Relaxed surfaces of Ti7O13 (P-1)

Miller indices refer to the conventional cell with roughly a = 5.5 Å, b = 7.1 Å, c = 11.3 Å, alpha = 83.7°, beta = 89.5°, gamma = 71.5°. A slab's termination, or an adsorbate's site, needn't be the most stable one. Unless it was free, the lattice is the bulk crystal's, which may come from another functional.

A (103) slab (78 O and 42 Ti atoms, net moment 6 μB), relaxed in r2SCAN+U:
120
Lattice="7.1472 0 0 3.0852 19.7128 0 0 0 23.8042" pbc="T T F"
O 3.049 2.668 7.383
O 4.299 5.412 7.476
O 5.405 8.117 7.725
O 5.697 18.079 7.653
O 6.602 10.835 7.854
O 7.623 13.617 8.045
O 8.398 16.397 8.05
O 9.749 19.123 8.114
Ti 7.615 18.154 8.22
O 4.303 0.487 8.251
O 0.678 2.047 8.412
O 5.568 3.089 8.424
Ti 3.713 4.003 8.443
Ti 6.063 1.17 8.637
Ti 2.6 1.419 8.627
O 1.847 4.783 8.649
O 6.729 5.772 8.687
Ti 4.883 6.646 8.678
Ti 4.236 18.287 8.664
O 7.883 8.454 8.766
Ti 6.118 9.341 8.841
Ti 7.266 3.909 8.879
O 3.051 7.407 8.886
O 1.989 11.278 8.879
Ti 7.375 12.015 8.964
Ti 1.305 6.642 9.119
Ti 8.322 14.927 9.06
O 4.287 10.247 9.174
O 2.957 13.895 9.233
Ti 2.481 9.289 9.28
Ti 4.673 14.886 9.369
Ti 3.696 11.969 9.484
O 5.373 12.928 9.49
O 3.981 16.664 9.501
O 4.921 19.584 9.718
O 3.123 2.533 9.907
O 4.331 5.162 10.036
O 6.595 15.451 9.956
O 7.726 18.06 10.194
O 5.602 7.927 10.303
O 6.01 1.112 10.444
O 6.827 10.622 10.377
O 7.894 13.271 10.648
O 7.239 3.74 10.681
O 1.224 6.564 10.915
O 9.025 15.758 11.04
O 2.368 9.34 11.155
O 3.309 12 11.292
Ti 6.205 13.844 11.325
O 4.349 14.757 11.344
Ti 7.164 16.742 11.387
Ti 2.472 13.893 11.592
O 3.123 18.474 11.553
Ti 8.432 19.297 11.63
Ti 3.597 16.638 11.687
O 5.42 17.415 11.659
O 3.573 0.362 11.781
O 1.193 1.476 11.846
Ti 3.046 2.322 11.898
Ti 6.606 2.313 11.901
Ti 4.271 4.985 11.869
Ti 4.894 19.386 11.913
O 4.891 3.178 11.983
O 2.518 4.284 12.045
Ti 5.559 7.692 12.105
Ti 7.879 5.031 12.16
O 6.057 5.874 12.244
O 3.766 6.931 12.157
Ti 6.674 10.461 12.181
Ti 2.013 7.703 12.376
O 4.798 9.596 12.486
Ti 2.961 10.552 12.485
O 5.862 12.31 12.591
O 6.828 15.15 12.69
O 7.288 8.603 12.787
O 7.929 17.755 12.847
O 5.986 0.894 13.116
O 8.416 11.055 13.126
O 7.205 3.52 13.374
O 2.332 13.716 13.418
O 3.532 16.422 13.512
O 1.449 6.236 13.677
O 4.84 19.178 13.771
O 2.953 2.106 13.898
O 2.616 8.995 13.897
O 4.274 4.79 14.146
O 3.741 11.438 14.226
O 5.198 7.647 14.343
Ti 5.48 12.379 14.33
Ti 4.514 9.455 14.455
Ti 6.686 15.102 14.498
O 4.92 14.141 14.624
Ti 8.006 9.424 14.747
O 6.168 10.45 14.651
Ti 7.841 17.685 14.696
Ti 8.953 12.366 14.828
Ti 5.953 0.708 14.917
O 7.185 13.122 14.916
Ti 3.054 15.012 14.941
O 6.044 16.821 14.921
O 8.378 15.768 15.047
Ti 4.233 17.71 15.113
O 9.6 18.607 15.12
Ti 3.473 3.2 15.182
Ti 7.145 3.432 15.168
Ti 4.898 6.081 15.194
O 7.305 19.606 15.163
Ti 2.389 0.604 15.347
O 0.496 1.569 15.376
O 5.387 2.615 15.411
Ti 1.479 6.159 15.456
O 1.749 4.18 15.556
O 6.611 5.306 15.716
O 7.943 7.916 15.737
O 8.664 10.745 15.748
O 2.615 13.486 15.941
O 3.277 6.366 16.056
O 3.687 16.244 16.08
O 4.877 18.92 16.319
O 3 1.983 16.422

A (103) slab with H added as an adsorbate (1 H, 78 O and 42 Ti atoms, net moment 7 μB), relaxed in r2SCAN+U with the first 38 atoms held:
121
Lattice="7.1472 0 0 3.0852 19.7128 0 0 0 23.8042" pbc="T T F"
O 3.062 2.652 6.142
O 4.273 5.435 6.24
O 5.696 18.05 6.417
O 5.472 8.118 6.482
O 6.553 10.868 6.623
O 7.613 13.624 6.809
O 8.388 16.41 6.839
O 9.757 19.122 6.866
O 4.299 0.468 7.011
Ti 7.6 18.152 7.009
O 0.678 2.029 7.204
O 5.568 3.076 7.219
Ti 3.696 4.015 7.201
Ti 6.058 1.169 7.39
Ti 2.59 1.425 7.386
O 1.848 4.737 7.381
O 6.697 5.743 7.42
Ti 4.923 6.648 7.433
Ti 4.233 18.279 7.423
O 7.927 8.597 7.53
O 3.118 7.544 7.648
Ti 6.111 9.357 7.616
O 1.964 11.237 7.638
Ti 7.272 3.932 7.655
Ti 7.355 12.012 7.733
Ti 1.312 6.655 7.846
Ti 8.338 14.911 7.818
O 4.231 10.223 7.923
O 2.95 13.896 7.946
Ti 2.48 9.266 8.054
Ti 4.682 14.888 8.11
Ti 3.67 11.993 8.231
O 5.375 12.951 8.248
O 3.972 16.65 8.249
O 4.941 19.558 8.483
O 3.12 2.535 8.668
O 6.596 15.465 8.722
O 4.315 5.182 8.793
O 7.768 18.104 9.035
O 5.633 7.93 9.061
O 6.8 10.65 9.149
O 5.978 1.014 9.201
O 7.896 13.293 9.412
O 7.281 3.841 9.477
O 1.213 6.508 9.704
O 9.024 15.749 9.799
O 2.336 9.249 9.861
O 3.313 12.038 9.983
Ti 6.202 13.841 10.095
O 4.353 14.75 10.09
Ti 7.124 16.688 10.156
O 3.118 18.469 10.314
Ti 2.481 13.885 10.364
Ti 3.57 16.615 10.446
O 5.425 17.39 10.403
Ti 8.41 19.327 10.388
O 3.598 0.364 10.56
O 1.222 1.461 10.614
Ti 3.05 2.335 10.645
Ti 4.296 5 10.614
Ti 6.615 2.313 10.677
Ti 4.863 19.37 10.68
O 4.875 3.199 10.768
O 2.505 4.305 10.817
Ti 7.905 5.055 10.899
O 3.765 6.929 10.928
Ti 5.569 7.721 10.87
O 6.063 5.867 11.006
Ti 6.676 10.448 10.96
Ti 2.012 7.683 11.131
O 4.81 9.576 11.253
Ti 2.968 10.533 11.27
O 5.857 12.303 11.358
O 7.293 8.576 11.526
O 6.851 15.158 11.46
O 7.93 17.806 11.574
O 5.97 0.788 11.876
O 8.384 11.016 11.964
O 7.255 3.624 12.143
O 2.329 13.686 12.181
O 3.519 16.391 12.255
O 1.412 6.207 12.419
O 4.822 19.134 12.508
O 2.965 2.154 12.693
O 2.612 8.935 12.688
O 4.242 4.827 12.919
O 5.225 7.655 13.106
O 3.76 11.467 13.088
Ti 5.473 12.369 13.102
Ti 4.465 9.482 13.236
Ti 6.699 15.09 13.277
O 6.167 10.427 13.421
O 4.929 14.145 13.38
Ti 7.858 17.712 13.446
Ti 8.012 9.464 13.517
Ti 8.959 12.364 13.612
Ti 5.951 0.676 13.69
O 7.184 13.126 13.706
Ti 3.067 15.015 13.702
O 6.064 16.805 13.67
O 8.384 15.777 13.79
Ti 3.536 3.308 13.873
Ti 7.141 3.458 13.926
Ti 4.266 17.716 13.898
O 9.617 18.596 13.901
O 7.347 19.635 13.948
Ti 4.913 6.142 13.979
Ti 2.347 0.616 14.069
O 5.35 2.66 14.143
O 0.484 1.641 14.191
Ti 1.47 6.193 14.225
O 1.759 4.2 14.367
O 6.607 5.341 14.496
O 7.936 7.902 14.498
O 8.669 10.735 14.557
O 2.601 13.505 14.715
O 3.279 6.408 14.819
O 3.702 16.226 14.843
O 4.907 18.875 15.092
O 3.027 2.119 15.368
H 2.301 2.472 15.89

A (103) slab with H added as an adsorbate (1 H, 78 O and 42 Ti atoms, net moment 7 μB), relaxed in r2SCAN+U with the first 38 atoms held:
121
Lattice="7.1472 0 0 3.0852 19.7128 0 0 0 23.8042" pbc="T T F"
O 3.062 2.652 6.142
O 4.273 5.435 6.24
O 5.696 18.05 6.417
O 5.472 8.118 6.482
O 6.553 10.868 6.623
O 7.613 13.624 6.809
O 8.388 16.41 6.839
O 9.757 19.122 6.866
O 4.299 0.468 7.011
Ti 7.6 18.152 7.009
O 0.678 2.029 7.204
O 5.568 3.076 7.219
Ti 3.696 4.015 7.201
Ti 6.058 1.169 7.39
Ti 2.59 1.425 7.386
O 1.848 4.737 7.381
O 6.697 5.743 7.42
Ti 4.923 6.648 7.433
Ti 4.233 18.279 7.423
O 7.927 8.597 7.53
O 3.118 7.544 7.648
Ti 6.111 9.357 7.616
O 1.964 11.237 7.638
Ti 7.272 3.932 7.655
Ti 7.355 12.012 7.733
Ti 1.312 6.655 7.846
Ti 8.338 14.911 7.818
O 4.231 10.223 7.923
O 2.95 13.896 7.946
Ti 2.48 9.266 8.054
Ti 4.682 14.888 8.11
Ti 3.67 11.993 8.231
O 5.375 12.951 8.248
O 3.972 16.65 8.249
O 4.941 19.558 8.483
O 3.12 2.535 8.668
O 6.596 15.465 8.722
O 4.315 5.182 8.793
O 7.769 18.099 9.031
O 5.638 7.945 9.059
O 5.974 1.006 9.196
O 6.803 10.662 9.151
O 7.9 13.304 9.417
O 7.28 3.837 9.474
O 1.22 6.512 9.7
O 9.026 15.752 9.805
O 2.333 9.248 9.861
O 3.309 12.047 9.982
Ti 6.203 13.84 10.094
O 4.352 14.755 10.094
Ti 7.121 16.688 10.156
O 3.117 18.472 10.306
Ti 2.484 13.892 10.368
Ti 3.573 16.617 10.448
O 5.423 17.39 10.398
Ti 8.424 19.321 10.379
O 3.593 0.35 10.543
O 1.191 1.445 10.583
Ti 4.3 4.995 10.63
Ti 4.874 19.397 10.609
Ti 3.031 2.318 10.686
Ti 6.59 2.322 10.667
O 4.863 3.188 10.728
O 2.506 4.303 10.795
Ti 7.912 5.057 10.895
O 3.769 6.938 10.913
Ti 5.569 7.72 10.87
O 6.08 5.882 10.975
Ti 6.682 10.458 10.964
Ti 2.016 7.675 11.13
O 4.812 9.589 11.243
Ti 2.97 10.531 11.264
O 5.848 12.313 11.357
O 7.302 8.588 11.549
O 6.84 15.161 11.46
O 7.932 17.8 11.568
O 5.957 0.789 11.876
O 8.396 11.051 11.953
O 7.246 3.628 12.126
O 2.339 13.712 12.189
O 3.523 16.428 12.273
O 1.42 6.185 12.413
O 4.832 19.151 12.498
O 2.894 2.102 12.643
O 2.607 8.937 12.679
O 4.32 4.835 12.835
O 5.223 7.663 13.077
O 3.755 11.467 13.087
Ti 5.466 12.36 13.102
Ti 4.475 9.475 13.225
Ti 6.681 15.093 13.279
O 6.167 10.438 13.407
O 4.918 14.146 13.397
Ti 7.835 17.689 13.439
Ti 8.008 9.413 13.506
Ti 8.933 12.327 13.605
Ti 5.958 0.719 13.683
O 7.18 13.126 13.698
Ti 3.044 14.969 13.715
O 6.041 16.812 13.681
O 8.371 15.77 13.799
Ti 3.498 3.274 13.896
Ti 7.13 3.458 13.913
Ti 4.914 6.108 13.92
Ti 4.191 17.673 13.86
O 9.581 18.595 13.906
O 7.292 19.622 13.921
Ti 2.374 0.539 13.978
O 0.52 1.562 14.106
O 5.409 2.587 14.181
Ti 1.478 6.137 14.226
O 1.69 4.168 14.42
O 6.589 5.311 14.48
O 7.935 7.883 14.487
O 8.654 10.724 14.543
O 2.587 13.49 14.718
O 3.272 6.338 14.789
O 3.681 16.229 14.846
O 4.865 18.926 15.028
O 2.968 1.922 15.324
H 2.232 2.203 15.878

A (103) slab with H added as an adsorbate (1 H, 78 O and 42 Ti atoms, net moment 7 μB), relaxed in r2SCAN+U with the first 38 atoms held:
121
Lattice="7.1472 0 0 3.0852 19.7128 0 0 0 23.8042" pbc="T T F"
O 3.062 2.652 6.142
O 4.273 5.435 6.24
O 5.696 18.05 6.417
O 5.472 8.118 6.482
O 6.553 10.868 6.623
O 7.613 13.624 6.809
O 8.388 16.41 6.839
O 9.757 19.122 6.866
O 4.299 0.468 7.011
Ti 7.6 18.152 7.009
O 0.678 2.029 7.204
O 5.568 3.076 7.219
Ti 3.696 4.015 7.201
Ti 6.058 1.169 7.39
Ti 2.59 1.425 7.386
O 1.848 4.737 7.381
O 6.697 5.743 7.42
Ti 4.923 6.648 7.433
Ti 4.233 18.279 7.423
O 7.927 8.597 7.53
O 3.118 7.544 7.648
Ti 6.111 9.357 7.616
O 1.964 11.237 7.638
Ti 7.272 3.932 7.655
Ti 7.355 12.012 7.733
Ti 1.312 6.655 7.846
Ti 8.338 14.911 7.818
O 4.231 10.223 7.923
O 2.95 13.896 7.946
Ti 2.48 9.266 8.054
Ti 4.682 14.888 8.11
Ti 3.67 11.993 8.231
O 5.375 12.951 8.248
O 3.972 16.65 8.249
O 4.941 19.558 8.483
O 3.12 2.535 8.668
O 6.596 15.465 8.722
O 4.315 5.182 8.793
O 7.766 18.092 9.029
O 5.638 7.94 9.065
O 5.98 1.004 9.196
O 6.8 10.658 9.151
O 7.898 13.298 9.413
O 7.276 3.842 9.473
O 1.207 6.511 9.7
O 9.036 15.748 9.803
O 2.329 9.252 9.86
O 3.311 12.04 9.983
Ti 6.204 13.845 10.101
O 4.353 14.754 10.093
Ti 7.122 16.685 10.164
Ti 2.484 13.887 10.342
O 3.124 18.462 10.322
O 5.422 17.388 10.421
Ti 8.403 19.325 10.378
O 3.6 0.365 10.539
Ti 3.58 16.626 10.457
O 1.213 1.473 10.58
Ti 4.295 4.989 10.626
Ti 3.045 2.336 10.657
Ti 6.605 2.31 10.672
O 4.874 3.195 10.743
Ti 4.869 19.401 10.661
O 2.5 4.307 10.801
Ti 7.905 5.051 10.896
O 3.766 6.937 10.913
Ti 5.561 7.71 10.874
O 6.066 5.874 10.994
Ti 6.679 10.458 10.963
Ti 2.013 7.676 11.124
O 4.811 9.579 11.248
Ti 2.975 10.524 11.268
O 5.847 12.307 11.358
O 6.856 15.155 11.46
O 7.298 8.591 11.556
O 7.938 17.793 11.563
O 5.97 0.769 11.864
O 8.397 11.057 11.958
O 7.241 3.629 12.129
O 2.341 13.706 12.188
O 3.532 16.389 12.289
O 1.41 6.203 12.404
O 4.835 19.219 12.504
O 2.952 2.128 12.646
O 2.599 8.931 12.682
O 4.262 4.817 12.899
O 5.21 7.636 13.086
O 3.753 11.455 13.092
Ti 5.467 12.35 13.104
Ti 4.47 9.458 13.231
Ti 6.706 15.091 13.296
O 6.162 10.425 13.41
O 4.92 14.14 13.394
Ti 7.847 17.699 13.438
Ti 7.99 9.389 13.5
Ti 8.914 12.278 13.611
Ti 3.032 14.887 13.621
Ti 5.945 0.672 13.677
O 7.182 13.096 13.709
O 6.073 16.791 13.69
O 8.416 15.766 13.812
Ti 4.271 17.74 13.797
Ti 3.484 3.205 13.938
Ti 7.135 3.442 13.912
O 9.552 18.594 13.942
O 7.286 19.606 13.907
Ti 4.901 6.095 13.954
Ti 2.367 0.621 14.111
O 0.49 1.585 14.104
O 5.382 2.63 14.136
Ti 1.483 6.144 14.216
O 1.744 4.197 14.327
O 6.598 5.305 14.485
O 7.908 7.883 14.49
O 8.645 10.704 14.551
O 2.583 13.478 14.699
O 3.258 6.395 14.804
O 3.698 16.143 14.972
O 4.886 18.951 15.076
O 3.002 2.006 15.183
H 3.101 16.316 15.706

A (103) slab with H added as an adsorbate (1 H, 78 O and 42 Ti atoms, net moment 7 μB), relaxed in r2SCAN+U with the first 38 atoms held:
121
Lattice="7.1472 0 0 3.0852 19.7128 0 0 0 23.8042" pbc="T T F"
O 3.062 2.652 6.142
O 4.273 5.435 6.24
O 5.696 18.05 6.417
O 5.472 8.118 6.482
O 6.553 10.868 6.623
O 7.613 13.624 6.809
O 8.388 16.41 6.839
O 9.757 19.122 6.866
O 4.299 0.468 7.011
Ti 7.6 18.152 7.009
O 0.678 2.029 7.204
O 5.568 3.076 7.219
Ti 3.696 4.015 7.201
Ti 6.058 1.169 7.39
Ti 2.59 1.425 7.386
O 1.848 4.737 7.381
O 6.697 5.743 7.42
Ti 4.923 6.648 7.433
Ti 4.233 18.279 7.423
O 7.927 8.597 7.53
O 3.118 7.544 7.648
Ti 6.111 9.357 7.616
O 1.964 11.237 7.638
Ti 7.272 3.932 7.655
Ti 7.355 12.012 7.733
Ti 1.312 6.655 7.846
Ti 8.338 14.911 7.818
O 4.231 10.223 7.923
O 2.95 13.896 7.946
Ti 2.48 9.266 8.054
Ti 4.682 14.888 8.11
Ti 3.67 11.993 8.231
O 5.375 12.951 8.248
O 3.972 16.65 8.249
O 4.941 19.558 8.483
O 3.12 2.535 8.668
O 6.596 15.465 8.722
O 4.315 5.182 8.793
O 7.771 18.098 9.028
O 5.633 7.932 9.056
O 5.975 1.01 9.195
O 6.801 10.658 9.151
O 7.899 13.304 9.412
O 7.281 3.838 9.473
O 1.216 6.514 9.699
O 9.028 15.754 9.811
O 2.337 9.245 9.859
O 3.311 12.041 9.983
Ti 6.206 13.839 10.103
O 4.354 14.759 10.102
Ti 7.12 16.679 10.161
O 3.124 18.483 10.304
Ti 2.484 13.886 10.365
O 5.427 17.398 10.406
Ti 8.427 19.311 10.369
O 3.595 0.36 10.537
Ti 3.576 16.621 10.453
O 1.203 1.456 10.595
Ti 4.292 5.005 10.623
Ti 4.882 19.406 10.624
Ti 3.042 2.331 10.651
Ti 6.59 2.326 10.668
O 4.863 3.195 10.747
O 2.502 4.298 10.805
Ti 7.909 5.071 10.9
O 3.76 6.924 10.919
Ti 5.572 7.722 10.87
O 6.065 5.864 10.988
Ti 6.676 10.44 10.965
Ti 2.013 7.679 11.128
O 4.813 9.573 11.244
Ti 2.968 10.53 11.277
O 5.871 12.305 11.361
O 7.294 8.565 11.517
O 6.857 15.161 11.465
O 7.93 17.806 11.563
O 5.955 0.781 11.867
O 8.386 10.991 11.964
O 7.243 3.628 12.13
O 2.304 13.665 12.173
O 3.526 16.482 12.283
O 1.412 6.208 12.407
O 4.845 19.181 12.52
O 2.951 2.113 12.656
O 2.617 8.921 12.68
O 4.269 4.805 12.912
O 5.219 7.63 13.084
O 3.772 11.454 13.08
Ti 5.482 12.364 13.11
Ti 4.475 9.461 13.236
Ti 6.7 15.08 13.291
O 6.177 10.414 13.412
O 4.954 14.14 13.389
Ti 7.824 17.708 13.436
Ti 8.015 9.453 13.516
Ti 8.975 12.353 13.649
Ti 3.043 14.961 13.63
Ti 5.948 0.704 13.67
O 7.193 13.129 13.721
O 6.004 16.809 13.659
Ti 4.274 17.781 13.781
Ti 3.485 3.227 13.923
Ti 7.152 3.46 13.909
O 8.344 15.816 13.852
O 9.593 18.599 13.901
O 7.3 19.619 13.941
Ti 4.905 6.104 13.959
Ti 2.387 0.652 14.109
O 0.504 1.58 14.1
O 5.392 2.62 14.133
Ti 1.477 6.181 14.222
O 1.758 4.191 14.318
O 6.613 5.306 14.486
O 7.927 7.886 14.485
O 8.674 10.708 14.569
O 2.646 13.435 14.75
O 3.266 6.398 14.806
O 3.692 16.323 14.996
O 4.865 18.943 15.055
O 3.01 2.01 15.18
H 3.122 16.538 15.74

A (103) slab with H added as an adsorbate (1 H, 78 O and 42 Ti atoms, net moment 7 μB), relaxed in r2SCAN+U with the first 38 atoms held:
121
Lattice="7.1472 0 0 3.0852 19.7128 0 0 0 23.8042" pbc="T T F"
O 3.062 2.652 6.142
O 4.273 5.435 6.24
O 5.696 18.05 6.417
O 5.472 8.118 6.482
O 6.553 10.868 6.623
O 7.613 13.624 6.809
O 8.388 16.41 6.839
O 9.757 19.122 6.866
O 4.299 0.468 7.011
Ti 7.6 18.152 7.009
O 0.678 2.029 7.204
O 5.568 3.076 7.219
Ti 3.696 4.015 7.201
Ti 6.058 1.169 7.39
Ti 2.59 1.425 7.386
O 1.848 4.737 7.381
O 6.697 5.743 7.42
Ti 4.923 6.648 7.433
Ti 4.233 18.279 7.423
O 7.927 8.597 7.53
O 3.118 7.544 7.648
Ti 6.111 9.357 7.616
O 1.964 11.237 7.638
Ti 7.272 3.932 7.655
Ti 7.355 12.012 7.733
Ti 1.312 6.655 7.846
Ti 8.338 14.911 7.818
O 4.231 10.223 7.923
O 2.95 13.896 7.946
Ti 2.48 9.266 8.054
Ti 4.682 14.888 8.11
Ti 3.67 11.993 8.231
O 5.375 12.951 8.248
O 3.972 16.65 8.249
O 4.941 19.558 8.483
O 3.12 2.535 8.668
O 6.596 15.465 8.722
O 4.315 5.182 8.793
O 7.724 18.056 8.965
O 5.636 7.933 9.069
O 5.996 1.07 9.193
O 6.795 10.654 9.153
O 7.906 13.29 9.419
O 7.277 3.843 9.47
O 1.212 6.506 9.705
O 9.034 15.755 9.803
O 2.329 9.254 9.861
O 3.305 12.047 9.985
Ti 6.205 13.839 10.08
O 4.344 14.757 10.095
Ti 7.161 16.738 10.156
O 3.127 18.46 10.305
Ti 2.483 13.898 10.373
Ti 3.595 16.633 10.387
O 5.418 17.408 10.422
Ti 8.422 19.28 10.384
O 3.571 0.362 10.558
O 1.213 1.467 10.613
Ti 3.051 2.33 10.63
Ti 4.279 4.997 10.618
Ti 4.894 19.402 10.645
Ti 6.612 2.345 10.656
O 4.871 3.205 10.766
O 2.502 4.294 10.826
Ti 7.887 5.041 10.906
O 3.765 6.93 10.927
Ti 5.562 7.71 10.876
O 6.06 5.864 11.011
Ti 6.67 10.459 10.964
Ti 2.006 7.68 11.122
O 4.805 9.574 11.251
Ti 2.97 10.532 11.266
O 5.834 12.309 11.363
O 6.825 15.132 11.473
O 7.293 8.59 11.555
O 7.948 17.745 11.627
O 5.982 0.847 11.893
O 8.389 11.052 11.96
O 7.237 3.612 12.169
O 2.348 13.723 12.208
O 3.533 16.438 12.279
O 1.42 6.21 12.423
O 4.846 19.18 12.541
O 2.953 2.097 12.674
O 2.599 8.938 12.687
O 4.266 4.794 12.944
O 5.212 7.634 13.101
O 3.743 11.461 13.093
Ti 5.454 12.356 13.103
Ti 4.461 9.462 13.235
Ti 6.675 15.083 13.27
O 6.155 10.428 13.413
O 4.91 14.141 13.423
Ti 7.994 9.418 13.501
Ti 7.841 17.67 13.46
Ti 8.921 12.315 13.604
Ti 5.978 0.71 13.66
O 7.178 13.116 13.693
Ti 3.026 14.935 13.737
O 6.029 16.836 13.675
Ti 4.172 17.588 13.699
O 8.366 15.755 13.831
Ti 3.491 3.226 13.936
Ti 7.153 3.454 13.942
O 9.613 18.597 13.921
O 7.287 19.596 13.929
Ti 2.446 0.644 14.027
Ti 4.906 6.105 13.976
O 0.509 1.562 14.139
O 5.39 2.615 14.169
Ti 1.481 6.171 14.222
O 1.771 4.183 14.345
O 6.619 5.305 14.504
O 7.919 7.894 14.495
O 8.639 10.723 14.547
O 2.575 13.476 14.739
O 3.272 6.4 14.822
O 3.682 16.254 14.823
O 3 1.965 15.165
O 4.883 18.9 15.153
H 4.292 19.066 15.892

A (103) slab with H added as an adsorbate (1 H, 78 O and 42 Ti atoms, net moment 7 μB), relaxed in r2SCAN+U with the first 38 atoms held:
121
Lattice="7.1472 0 0 3.0852 19.7128 0 0 0 23.8042" pbc="T T F"
O 3.062 2.652 6.142
O 4.273 5.435 6.24
O 5.696 18.05 6.417
O 5.472 8.118 6.482
O 6.553 10.868 6.623
O 7.613 13.624 6.809
O 8.388 16.41 6.839
O 9.757 19.122 6.866
O 4.299 0.468 7.011
Ti 7.6 18.152 7.009
O 0.678 2.029 7.204
O 5.568 3.076 7.219
Ti 3.696 4.015 7.201
Ti 6.058 1.169 7.39
Ti 2.59 1.425 7.386
O 1.848 4.737 7.381
O 6.697 5.743 7.42
Ti 4.923 6.648 7.433
Ti 4.233 18.279 7.423
O 7.927 8.597 7.53
O 3.118 7.544 7.648
Ti 6.111 9.357 7.616
O 1.964 11.237 7.638
Ti 7.272 3.932 7.655
Ti 7.355 12.012 7.733
Ti 1.312 6.655 7.846
Ti 8.338 14.911 7.818
O 4.231 10.223 7.923
O 2.95 13.896 7.946
Ti 2.48 9.266 8.054
Ti 4.682 14.888 8.11
Ti 3.67 11.993 8.231
O 5.375 12.951 8.248
O 3.972 16.65 8.249
O 4.941 19.558 8.483
O 3.12 2.535 8.668
O 6.596 15.465 8.722
O 4.315 5.182 8.793
O 7.768 18.099 9.03
O 5.637 7.944 9.063
O 6.802 10.663 9.149
O 5.975 1.006 9.197
O 7.903 13.304 9.417
O 7.28 3.837 9.474
O 1.209 6.514 9.7
O 9.031 15.751 9.793
O 2.331 9.253 9.86
O 3.307 12.049 9.982
Ti 6.205 13.843 10.092
O 4.35 14.756 10.09
Ti 7.119 16.696 10.156
O 3.119 18.468 10.308
Ti 2.486 13.893 10.368
Ti 3.567 16.626 10.406
O 5.422 17.39 10.396
Ti 8.413 19.329 10.385
O 3.59 0.355 10.551
O 1.202 1.448 10.606
Ti 4.295 4.998 10.628
Ti 3.037 2.334 10.66
Ti 6.596 2.319 10.669
O 4.868 3.198 10.741
Ti 4.874 19.39 10.678
O 2.501 4.31 10.796
Ti 7.906 5.057 10.901
O 3.764 6.94 10.912
Ti 5.562 7.719 10.874
O 6.067 5.877 10.987
Ti 6.679 10.462 10.961
Ti 2.01 7.679 11.124
O 4.809 9.585 11.247
Ti 2.971 10.53 11.267
O 5.841 12.313 11.353
O 7.296 8.595 11.546
O 6.852 15.158 11.457
O 7.935 17.796 11.567
O 5.954 0.78 11.864
O 8.393 11.057 11.953
O 7.249 3.623 12.128
O 2.343 13.715 12.19
O 3.533 16.424 12.263
O 1.405 6.209 12.404
O 4.841 19.126 12.521
O 2.944 2.141 12.644
O 2.6 8.937 12.678
O 4.268 4.836 12.89
O 5.21 7.649 13.083
O 3.753 11.462 13.089
Ti 5.462 12.361 13.098
Ti 4.469 9.467 13.229
Ti 6.699 15.094 13.276
O 6.16 10.436 13.408
O 4.923 14.145 13.395
Ti 7.863 17.691 13.447
Ti 7.995 9.413 13.501
Ti 8.925 12.311 13.604
Ti 5.925 0.705 13.68
O 7.183 13.121 13.691
Ti 3.045 14.938 13.719
O 6.055 16.831 13.665
Ti 4.198 17.605 13.737
O 8.384 15.77 13.813
Ti 3.473 3.234 13.937
Ti 7.136 3.44 13.916
O 9.632 18.581 13.891
Ti 4.9 6.108 13.953
O 7.349 19.556 13.968
Ti 2.382 0.673 14.059
O 5.382 2.629 14.096
O 0.463 1.582 14.152
Ti 1.473 6.16 14.218
O 1.734 4.213 14.328
O 6.592 5.31 14.487
O 7.908 7.896 14.485
O 8.647 10.723 14.544
O 2.588 13.475 14.724
O 3.252 6.402 14.802
O 3.694 16.225 14.817
O 3.047 2.044 15.182
O 4.853 18.82 15.184
H 4.197 18.969 15.871
